Relaxed structures: Fm-3m AgCl(100) on Cm InGa3N4(010) [wurtzite (11-20)]

4 cells of AgCl(100) on 1 of InGa3N4(010), with [001] along [001]; the film is strained by +3.2% and −3.1% in the plane and +0.5% along its normal. The learned potential PET-MAD placed the film on the substrate, for up to three pairs of terminations. DFT then relaxed up to 6 Å on each side of the interface, with the rest of the substrate held and the rest of the film rigid, and the same atoms of each slab alone.

The interface (32 Ag, 32 Cl, 42 Ga, 14 In and 56 N atoms), relaxed in r2SCAN+rVV10:
176
Lattice="5.6767 0 0 0.0513 10.6655 0 0 0 56" pbc="T T F"
N 0.993 0.773 6.5
N 2.895 3.227 6.712
In 2.765 5.261 6.653
N 0.87 6.091 6.658
N 2.797 8.745 6.842
Ga 2.637 10.587 6.924
Ga 1.182 2.551 6.955
Ga 1.158 7.874 7.005
In 5.63 0.019 8.175
Ga 5.699 5.362 8.241
N 3.924 6.105 8.203
N 3.65 0.702 8.317
Ga 3.817 2.658 8.292
N 0.016 3.348 8.303
Ga 3.828 8.039 8.312
N 5.69 8.57 8.37
N 1.018 0.766 9.884
N 2.871 3.216 9.948
In 2.882 5.346 9.902
N 0.857 5.998 9.925
Ga 2.792 0.013 9.958
Ga 0.97 2.702 9.971
Ga 0.977 7.957 9.981
N 2.851 8.668 9.965
In 0.002 0 11.563
N 3.672 0.67 11.563
Ga 3.78 2.625 11.563
N 5.662 3.346 11.563
Ga 5.674 5.354 11.563
N 3.914 6.117 11.563
Ga 3.816 8.043 11.563
N 0.043 8.541 11.563
Ga 2.81 0.021 13.195
N 1.05 0.784 13.195
Ga 0.952 2.711 13.195
N 2.856 3.208 13.195
In 2.866 5.333 13.195
N 0.859 6.002 13.195
Ga 0.968 7.957 13.195
N 2.85 8.679 13.195
In 0.002 0 14.827
N 3.672 0.67 14.827
Ga 3.78 2.625 14.827
N 5.662 3.346 14.827
Ga 5.674 5.354 14.827
N 3.914 6.117 14.827
Ga 3.816 8.043 14.827
N 0.043 8.541 14.827
Ga 2.81 0.021 16.459
N 1.05 0.784 16.459
Ga 0.952 2.711 16.459
N 2.856 3.208 16.459
In 2.866 5.333 16.459
N 0.859 6.002 16.459
Ga 0.968 7.957 16.459
N 2.85 8.679 16.459
In 0.002 0 18.09
N 3.672 0.67 18.09
Ga 3.78 2.625 18.09
N 5.662 3.346 18.09
Ga 5.674 5.354 18.09
N 3.914 6.117 18.09
Ga 3.816 8.043 18.09
N 0.043 8.541 18.09
Ga 2.81 0.021 19.722
N 1.05 0.784 19.722
Ga 0.952 2.711 19.722
N 2.856 3.208 19.722
In 2.866 5.333 19.722
N 0.859 6.002 19.722
Ga 0.968 7.957 19.722
N 2.85 8.679 19.722
In 0.002 0 21.354
N 3.672 0.67 21.354
Ga 3.78 2.625 21.354
N 5.662 3.346 21.354
Ga 5.674 5.354 21.354
N 3.914 6.117 21.354
Ga 3.816 8.043 21.354
N 0.043 8.541 21.354
Ga 2.81 0.021 22.985
N 1.05 0.784 22.985
Ga 0.952 2.711 22.985
N 2.856 3.208 22.985
In 2.866 5.333 22.985
N 0.859 6.002 22.985
Ga 0.968 7.957 22.985
N 2.85 8.679 22.985
In 0.011 0.007 24.648
N 3.675 0.679 24.601
Ga 3.789 2.636 24.579
N 5.661 3.346 24.569
Ga 5.664 5.357 24.603
Ga 3.828 8.032 24.591
N 0.048 8.548 24.596
N 3.891 6.101 24.664
Ga 2.83 0.025 26.243
Ga 0.965 2.705 26.183
N 2.826 3.251 26.187
N 0.86 6.041 26.23
Ga 0.985 7.992 26.244
N 2.858 8.685 26.231
N 1.059 0.779 26.32
In 2.848 5.364 26.373
Ga 3.907 2.599 27.627
N 5.615 3.403 27.649
Ga 5.57 5.303 27.715
Ga 3.952 7.967 27.689
N 3.723 0.744 27.782
N 0.045 8.598 27.792
In 5.67 0 27.974
N 3.906 6.117 28.023
Ag 2.472 0.451 29.552
Ag 0.816 2.786 29.613
Cl 0.902 5.549 29.914
Ag 0.469 8.139 30.005
Cl 3.196 8.61 29.971
Cl 3.423 3.098 30.061
Ag 3.665 5.833 30.259
Cl 0.15 0.383 30.573
Ag 0.495 5.672 32.728
Cl 0.437 8.268 32.745
Cl 2.932 0.31 32.807
Ag 3.455 2.926 32.783
Cl 0.578 3.098 32.8
Cl 3.354 5.682 32.826
Ag 3.281 8.362 32.754
Ag 5.534 0.437 33.142
Cl 0.639 0.33 35.567
Ag 3.478 0.33 35.567
Ag 0.652 2.996 35.567
Cl 3.491 2.996 35.567
Cl 0.665 5.663 35.567
Ag 3.503 5.663 35.567
Ag 0.678 8.329 35.567
Cl 3.516 8.329 35.567
Ag 0.639 0.33 38.333
Cl 3.478 0.33 38.333
Cl 0.652 2.996 38.333
Ag 3.491 2.996 38.333
Ag 0.665 5.663 38.333
Cl 3.503 5.663 38.333
Cl 0.678 8.329 38.333
Ag 3.516 8.329 38.333
Cl 0.639 0.33 41.098
Ag 3.478 0.33 41.098
Ag 0.652 2.996 41.098
Cl 3.491 2.996 41.098
Cl 0.665 5.663 41.098
Ag 3.503 5.663 41.098
Ag 0.678 8.329 41.098
Cl 3.516 8.329 41.098
Ag 0.639 0.33 43.863
Cl 3.478 0.33 43.863
Cl 0.652 2.996 43.863
Ag 3.491 2.996 43.863
Ag 0.665 5.663 43.863
Cl 3.503 5.663 43.863
Cl 0.678 8.329 43.863
Ag 3.516 8.329 43.863
Cl 0.669 0.342 46.59
Cl 3.52 3.008 46.59
Cl 0.694 5.675 46.59
Cl 3.546 8.341 46.59
Ag 3.503 0.34 46.734
Ag 0.678 3.006 46.734
Ag 3.529 5.673 46.734
Ag 0.704 8.339 46.734
Ag 0.658 0.342 49.297
Ag 3.509 3.008 49.297
Ag 0.684 5.675 49.297
Ag 3.535 8.341 49.297
Cl 3.498 0.345 49.518
Cl 0.672 3.012 49.518
Cl 3.523 5.678 49.518
Cl 0.698 8.345 49.518

The strained slab of Fm-3m AgCl(100) alone (32 Ag and 32 Cl atoms), relaxed in r2SCAN+rVV10:
64
Lattice="5.6767 0 0 0.0513 10.6655 0 0 0 33.6" pbc="T T F"
Cl 0.081 0.817 7.032
Cl 2.936 3.479 7.044
Cl 0.106 6.147 7.038
Cl 2.956 8.813 7.038
Ag 2.767 0.852 7.411
Ag 5.63 3.521 7.411
Ag 2.795 6.184 7.413
Ag 5.643 8.855 7.418
Ag 0.682 0.338 9.736
Ag 3.536 3.009 9.749
Ag 0.704 5.671 9.742
Ag 3.553 8.341 9.745
Cl 3.518 0.349 9.949
Cl 0.693 3.013 9.952
Cl 3.54 5.684 9.952
Cl 0.715 8.347 9.952
Cl 0.65 0.349 12.656
Ag 3.489 0.349 12.656
Ag 0.663 3.015 12.656
Cl 3.502 3.015 12.656
Cl 0.676 5.681 12.656
Ag 3.514 5.681 12.656
Ag 0.689 8.348 12.656
Cl 3.527 8.348 12.656
Ag 0.65 0.349 15.421
Cl 3.489 0.349 15.421
Cl 0.663 3.015 15.421
Ag 3.502 3.015 15.421
Ag 0.676 5.681 15.421
Cl 3.514 5.681 15.421
Cl 0.689 8.348 15.421
Ag 3.527 8.348 15.421
Cl 0.65 0.349 18.186
Ag 3.489 0.349 18.186
Ag 0.663 3.015 18.186
Cl 3.502 3.015 18.186
Cl 0.676 5.681 18.186
Ag 3.514 5.681 18.186
Ag 0.689 8.348 18.186
Cl 3.527 8.348 18.186
Ag 0.65 0.349 20.952
Cl 3.489 0.349 20.952
Cl 0.663 3.015 20.952
Ag 3.502 3.015 20.952
Ag 0.676 5.681 20.952
Cl 3.514 5.681 20.952
Cl 0.689 8.348 20.952
Ag 3.527 8.348 20.952
Cl 0.68 0.361 23.679
Cl 3.531 3.027 23.679
Cl 0.705 5.693 23.679
Cl 3.557 8.36 23.679
Ag 3.514 0.359 23.823
Ag 0.689 3.025 23.823
Ag 3.54 5.691 23.823
Ag 0.715 8.358 23.823
Ag 0.669 0.36 26.385
Ag 3.52 3.027 26.385
Ag 0.695 5.693 26.385
Ag 3.546 8.36 26.385
Cl 3.509 0.364 26.606
Cl 0.683 3.03 26.606
Cl 3.534 5.697 26.606
Cl 0.709 8.363 26.606
